Relaxed structures: Fm-3m Th(100) on I4/mmm MoSi2(001)

4 cells of Th(100) on 5 of MoSi2(001), with [01-1] along [120]; the film is strained by +0.7% and +0.7% in the plane and −0.5% along its normal. The learned potential PET-MAD placed the film on the substrate, for up to three pairs of terminations. DFT then relaxed up to 6 Å on each side of the interface, with the rest of the substrate held and the rest of the film rigid, and the same atoms of each slab alone.

The interface (Mo15Si30Th20), relaxed in r2SCAN+rVV10:
65
Lattice="3.1979 6.3958 0 -6.3958 3.1979 0 0 0 35.84" pbc="T T F"
Si -1.597 1.596 6.921
Si -4.794 4.794 6.921
Si -1.597 4.794 6.921
Si 1.601 4.794 6.921
Si -1.596 7.992 6.921
Mo -3.198 3.196 8.161
Mo 0 3.196 8.161
Mo -3.198 6.394 8.161
Mo 0 6.394 8.161
Mo 3.198 6.394 8.161
Si -1.599 1.598 9.417
Si -4.796 4.795 9.417
Si -1.599 4.795 9.417
Si 1.599 4.795 9.417
Si -1.598 7.993 9.417
Si 0 0 10.72
Si -3.198 3.198 10.72
Si 0 3.198 10.72
Si -3.198 6.396 10.72
Si 0 6.396 10.72
Mo -1.599 1.599 11.992
Mo -4.797 4.797 11.992
Mo -1.599 4.797 11.992
Mo 1.599 4.797 11.992
Mo -1.599 7.995 11.992
Si -0.003 0.003 13.286
Si -3.195 3.195 13.286
Si -0.002 3.197 13.284
Si -3.198 6.396 13.307
Si 0.002 6.397 13.284
Si -1.6 1.599 14.61
Si -4.78 4.795 14.613
Si -1.603 4.811 14.613
Si 1.601 4.783 14.613
Si -1.617 7.996 14.613
Mo -3.157 3.194 15.883
Mo -0.002 3.157 15.87
Mo 0.001 6.437 15.871
Mo 3.156 6.399 15.883
Mo -3.198 6.396 15.958
Si -4.784 4.645 17.106
Si -1.427 4.804 17.116
Si 1.425 4.789 17.115
Si -1.614 8.148 17.108
Si -1.599 1.594 17.29
Th 0.549 2.89 19.277
Th -2.926 3.904 19.335
Th -0.556 6.703 19.284
Th -3.477 8.887 19.337
Th -1.611 1.6 21.918
Th -4.808 3.225 21.945
Th -3.196 6.405 21.896
Th -0.007 4.796 21.961
Th 0.795 2.399 24.335
Th -2.403 3.998 24.335
Th 2.394 5.597 24.335
Th -0.804 7.196 24.335
Th -1.606 1.606 26.645
Th -4.804 3.205 26.645
Th -0.007 4.804 26.645
Th -3.205 6.403 26.645
Th 0.787 2.406 28.935
Th -2.411 4.005 28.935
Th 2.386 5.604 28.935
Th -0.812 7.203 28.935

The strained slab of Fm-3m Th(100) alone (Th20), relaxed in r2SCAN+rVV10:
20
Lattice="3.1979 6.3958 0 -6.3958 3.1979 0 0 0 22.4" pbc="T T F"
Th 0.771 2.388 6.496
Th -2.432 3.988 6.492
Th 2.365 5.589 6.493
Th -0.836 7.188 6.495
Th -1.649 1.599 8.821
Th -4.847 3.198 8.822
Th -0.013 4.779 8.819
Th -3.21 6.378 8.824
Th 0.769 2.386 11.21
Th -2.429 3.985 11.21
Th 2.368 5.584 11.21
Th -0.83 7.183 11.21
Th -1.632 1.593 13.52
Th -4.83 3.192 13.52
Th -0.033 4.791 13.52
Th -3.231 6.39 13.52
Th 0.761 2.393 15.81
Th -2.437 3.992 15.81
Th 2.36 5.591 15.81
Th -0.838 7.19 15.81
